Relaxed surfaces of CuAlO2 (I-42d)

Miller indices refer to the conventional cell with roughly a = 4.5 Å, c = 8.2 Å. A slab's termination, or an adsorbate's site, needn't be the most stable one. Unless it was free, the lattice is the bulk crystal's, which may come from another functional.

A (101) slab (6 Al, 6 Cu and 12 O atoms), relaxed in r2SCAN with the first 8 atoms held:
24
Lattice="4.5508 0 0 -2.2754 4.7935 0 0 0 25.3948" pbc="T T F"
Cu 2.275 2.633 11.075
O 0.841 1.165 11.576
Cu 0 4.49 12.077
O -1.138 2.881 12.838
Al 0 1.553 13.078
O 3.709 0.085 13.579
Al 2.275 3.41 14.079
O 1.138 2.082 14.319
O 0.825 3.238 7.491
Cu 2.225 4.409 7.583
Cu 2.203 2.107 8.319
O 1.21 0.299 8.834
Al 0.033 3.682 8.989
O -0.821 2.226 9.571
Al 0.008 0.754 10.083
O 1.116 4.239 10.318
Cu 2.256 0.179 14.942
O -1.469 3.83 15.591
Cu 0.123 2.434 16.089
O 3.48 0.855 16.795
Al 2.277 4.267 17.143
O 1.443 2.831 17.626
Al 2.084 1.265 17.714
O -1.108 4.786 18.286

A (213) slab (14 Al, 14 Cu and 28 O atoms), relaxed in r2SCAN with the first 22 atoms held:
56
Lattice="5.3061 0 0 1.9515 9.9871 0 0 0 25.583" pbc="T T F"
Cu 3.355 8.676 10.681
Cu 4.056 0.244 11.093
O 3.09 2.123 11.102
O 5.743 3.273 11.407
Al 1.403 1.8 11.506
O 3.345 4.914 11.497
Al 4.056 3.355 11.918
O 5.998 6.874 12.016
Cu 1.403 4.91 12.33
Cu 4.056 6.465 12.742
O 3.09 8.344 12.751
O 1.393 1.148 13.146
O 5.743 9.495 13.056
Al 6.709 8.021 13.154
Al 4.056 9.576 13.567
O 4.046 3.108 13.665
Cu 4.758 1.144 13.979
Cu 2.105 2.699 14.391
O 1.139 4.578 14.4
O 3.792 5.728 14.704
Al 4.758 4.255 14.803
O 6.699 7.369 14.795
O 4.682 8.273 6.906
Cu 2.926 8.667 7.223
Cu 4.89 6.736 7.831
O 6.92 9.805 7.825
Al 5.256 9.425 8.141
O 2.336 0.929 8.218
O 5.034 2.545 8.476
Cu 3.081 2.681 8.505
Al 0.604 1.041 8.662
Cu 0.976 3.856 8.742
O 2.691 4.502 8.678
O 5.111 5.812 9.453
Al 3.373 5.571 9.846
O 5.292 8.705 9.838
O 2.448 7.058 9.889
Al 6.05 7.136 10.244
O 0.664 0.612 10.425
Al 2.109 5.82 15.224
O 4.052 9.335 15.324
Cu 4.808 7.228 15.881
O 4.587 0.606 16.06
Al 5.628 1.95 16.316
O 4.839 3.504 16.431
Cu 2.509 8.591 16.397
Al 2.951 0.204 16.651
O 1.954 1.687 16.837
Cu 2.565 3.454 16.873
O 2.291 5.327 16.978
Cu 5.507 5.38 17.335
Al 3.287 6.592 17.833
O 5.006 9.383 18.144
O 2.053 7.764 18.186
Al 5.628 7.806 18.274
O 4.64 6.496 18.95

A (112) slab (16 Al, 16 Cu and 32 O atoms), relaxed in r2SCAN with the first 24 atoms held:
64
Lattice="5.3061 0 0 0 12.8717 0 0 0 24.3745" pbc="T T F"
Al 3.355 0 10.435
Al 0.702 1.609 10.435
Cu 3.355 3.218 10.435
Cu 0.702 4.827 10.435
Al 3.355 6.436 10.435
Al 0.702 8.045 10.435
Cu 3.355 9.654 10.435
Cu 0.702 11.263 10.435
O 0.691 1.818 12.187
O 3.345 6.226 12.187
O 0.691 8.254 12.187
O 3.345 12.662 12.187
O 3.09 3.427 12.52
O 0.437 4.617 12.52
O 3.09 9.863 12.52
O 0.437 11.053 12.52
Cu 1.403 0 12.994
Cu 4.056 1.609 12.994
Al 1.403 3.218 12.994
Al 4.056 4.827 12.994
Cu 1.403 6.436 12.994
Cu 4.056 8.045 12.994
Al 1.403 9.654 12.994
Al 4.056 11.263 12.994
O 4.767 8.141 7.096
O 2.113 12.776 7.096
Cu 1.997 1.675 7.234
Cu 4.65 6.37 7.234
O 1.796 3.551 7.252
O 4.449 4.494 7.252
Cu 2.965 8.495 7.317
Cu 0.312 12.422 7.317
O 1.727 9.898 7.427
O 4.38 11.018 7.427
Al 0.209 3.306 7.907
Al 2.862 4.738 7.907
Al 0.059 9.605 7.864
Al 2.712 11.312 7.864
O 0.013 3.021 9.594
O 2.666 5.024 9.594
O 0.006 9.456 9.645
O 2.659 11.46 9.645
O 5.051 0.2 10.03
O 2.405 1.431 10.026
O 5.058 6.613 10.026
O 2.398 7.845 10.03
O 1.226 2.719 14.616
O 3.879 5.326 14.616
O 1.565 9.485 14.772
O 4.218 11.431 14.772
Al 4.934 0.171 15.117
O 3.706 1.326 15.096
O 1.053 6.719 15.096
Al 2.281 7.874 15.117
Cu 4.437 9.559 15.294
Cu 1.784 11.357 15.294
Al 2.148 1.824 15.745
Al 4.801 6.221 15.745
O 1.21 0.21 15.84
O 3.863 7.835 15.84
O 2.288 2.75 17.228
Cu 0.967 4.034 17.233
Cu 3.62 4.011 17.233
O 4.941 5.295 17.228

A (102) slab (28 Al, 28 Cu and 56 O atoms), relaxed in r2SCAN with the first 46 atoms held:
112
Lattice="9.1017 0 0 0 12.4113 0 0 0 24.9688" pbc="T T F"
O 3.709 1.317 10.365
O 8.26 1.317 10.365
Al 0 2.868 10.365
Al 4.551 2.868 10.365
Cu 0 5.971 10.365
Cu 4.551 5.971 10.365
O 3.117 7.523 10.365
O 7.668 7.523 10.365
Cu 0 9.074 10.365
Cu 4.551 9.074 10.365
Al 0 12.177 10.365
Al 4.551 12.177 10.365
O 3.413 4.202 10.567
O 7.964 4.202 10.567
O 1.138 2.968 11.711
O 5.689 2.968 11.711
Cu 2.275 1.2 11.912
Cu 6.826 1.2 11.912
Al 2.275 4.303 11.912
Al 6.826 4.303 11.912
O 1.434 5.854 11.912
O 5.985 5.854 11.912
Al 2.275 7.405 11.912
Al 6.826 7.405 11.912
Cu 2.275 10.508 11.912
Cu 6.826 10.508 11.912
O 0.841 12.06 11.912
O 5.392 12.06 11.912
O 1.138 8.739 12.114
O 5.689 8.739 12.114
O 3.413 7.505 13.258
O 7.964 7.505 13.258
Cu 0 2.634 13.459
Cu 4.551 2.634 13.459
O 3.117 4.185 13.459
O 7.668 4.185 13.459
Cu 0 5.737 13.459
Cu 4.551 5.737 13.459
Al 0 8.839 13.459
Al 4.551 8.839 13.459
O 3.709 10.391 13.459
O 8.26 10.391 13.459
Al 0 11.942 13.459
Al 4.551 11.942 13.459
O 3.413 0.865 13.661
O 7.964 0.865 13.661
O 8.845 4.651 6.74
Cu 8 0.049 6.929
O 7.863 1.869 6.91
O 3.827 4.47 7.014
Cu 3.987 0.464 7.236
O 7.648 10.708 7.228
Al 8.941 3.073 7.346
Cu 4.04 9.364 7.36
O 3.354 11.098 7.358
Al 4.216 2.819 7.516
O 3.519 7.482 7.472
O 8.09 7.51 7.524
Al 4.345 5.987 7.611
Al 9.008 6.095 7.6
Cu 0.006 9.714 7.73
Cu 6.334 1.284 8.111
Cu 2.309 1.551 8.538
O 5.823 6.249 8.471
O 1.314 6.247 8.619
O 1.536 9.257 8.727
O 0.821 3.042 8.798
O 5.4 3.12 8.833
Cu 2.459 4.475 8.754
Al 2.34 7.7 8.786
Al 6.884 7.7 8.763
O 5.948 9.165 8.833
Al 6.792 10.73 8.769
Al 2.345 10.898 8.774
O 5.699 12.086 9.049
Cu 6.828 4.751 9.114
O 1.236 12.217 9.098
O 3.409 10.833 10.218
O 7.957 10.831 10.153
Cu 2.303 6.966 14.749
O 1.232 12.009 14.744
O 0.974 8.615 14.835
O 5.621 12.098 14.826
Al 6.796 0.938 15.043
O 5.996 2.556 15.009
Al 6.842 4.094 15.035
Al 2.353 0.908 15.08
O 1.539 2.525 15.111
Al 2.408 4.054 15.092
O 5.783 5.487 15.12
O 5.142 8.485 15.091
O 1.304 5.433 15.355
Cu 2.209 10.498 15.481
Cu 6.885 7.913 15.757
Cu 9.094 2.066 16.088
Cu 4.397 2.296 16.224
Al 8.922 5.725 16.203
O 3.628 4.208 16.331
O 8.004 4.317 16.311
Al 4.515 5.696 16.275
O 3.354 0.758 16.502
O 7.695 0.976 16.551
Al 0.673 8.756 16.558
Cu 4.37 11.62 16.616
O 8.627 7.329 16.69
Al 4.213 8.67 16.688
O 2.46 9.054 16.778
Cu 8.446 11.767 16.87
Cu 6.9 9.939 17.217
O 8.752 10.002 17.212
O 4.346 7.029 17.27
O 5.085 10.057 17.346

A (110) slab (8 Al, 8 Cu and 16 O atoms), relaxed in r2SCAN with the first 14 atoms held:
32
Lattice="5.3061 0 0 -1.4031 5.1173 0 0 0 25.8218" pbc="T T F"
Cu 0 0 10.497
Al 1.952 2.559 10.497
O 1.962 4.311 10.707
O 2.663 1.752 11.897
Al 2.653 0 12.106
Cu -0.702 2.559 12.106
O -0.437 4.644 12.316
O 2.216 4.644 13.506
Al 0 0 13.715
Cu 1.952 2.559 13.715
O 0.01 1.752 13.925
O -0.691 4.311 15.115
Cu 2.653 0 15.324
Al -0.702 2.559 15.324
O 2.351 4.493 6.904
Cu 1.394 2.987 7.119
O 0.055 1.761 7.5
Al 5.119 0.065 7.607
Cu 2.864 0.102 8.63
O -0.544 4.307 8.671
Al -0.698 2.556 8.914
O 2.949 2.052 9.14
O 0.276 2.057 10.3
O 2.929 2.057 15.522
O 0.296 2.052 16.682
Al 1.955 2.556 16.908
Cu 0.211 0.102 17.192
O 2.109 4.307 17.15
Al 2.466 0.065 18.214
O 2.708 1.761 18.322
Cu 4.047 2.987 18.703
O -0.302 4.493 18.918

A (111) slab (14 Al, 14 Cu and 28 O atoms), relaxed in r2SCAN with the first 21 atoms held:
56
Lattice="6.4358 0 0 -3.2179 9.0308 0 0 0 24.4834" pbc="T T F"
O 6.226 0.338 10.468
Cu 1.609 1.398 10.648
Al 4.827 1.398 10.648
O -1.818 6.973 10.828
O 1.818 6.824 11.22
Cu 0 7.884 11.4
Al 3.218 7.884 11.4
O 0.21 4.429 11.58
O 3.008 4.28 11.972
Cu -1.609 5.34 12.152
Al 1.609 5.34 12.152
O 4.617 1.885 12.332
O 1.818 1.735 12.723
Cu 0 2.795 12.903
Al 3.218 2.795 12.903
O 3.427 8.371 13.083
O -0.21 8.222 13.475
Al 1.609 0.251 13.655
Cu 4.827 0.251 13.655
O 1.399 5.827 13.835
O -1.399 5.677 14.227
O 0.24 1.629 7.009
Cu 4.896 1.765 7.284
O 3.095 1.412 7.559
Cu 3.112 8.823 7.844
Al 1.574 2.116 7.908
O 1.474 7.917 8.06
O -1.46 8.048 8.255
Al 0.072 8.874 8.434
O 3.405 5.594 8.597
Cu 1.634 6.114 8.728
O -0.191 5.498 8.996
Al -1.637 6.516 9.086
O 1.391 3.095 9.319
O 4.974 2.937 9.806
Cu 3.339 4.156 9.814
Al -0.056 3.984 9.872
O 3.392 0.485 10.135
Al -0.001 6.761 14.466
O 3.407 3.266 14.609
Cu 3.127 6.892 14.655
O -0.224 3.176 15.057
Al 4.785 4.223 15.197
O 1.441 0.796 15.353
Cu 1.675 4.629 15.37
Al -0.152 1.511 15.526
Cu 3.507 1.47 15.584
O 0.167 7.433 16.118
Cu -1.838 7.819 16.437
Al 1.808 8.039 16.47
O 5.074 0.789 16.568
O 4.599 4.761 16.897
Al 3.112 5.638 17.182
O 1.789 4.547 17.317
Cu -0.015 4.806 17.315
O 2.926 7.308 17.651
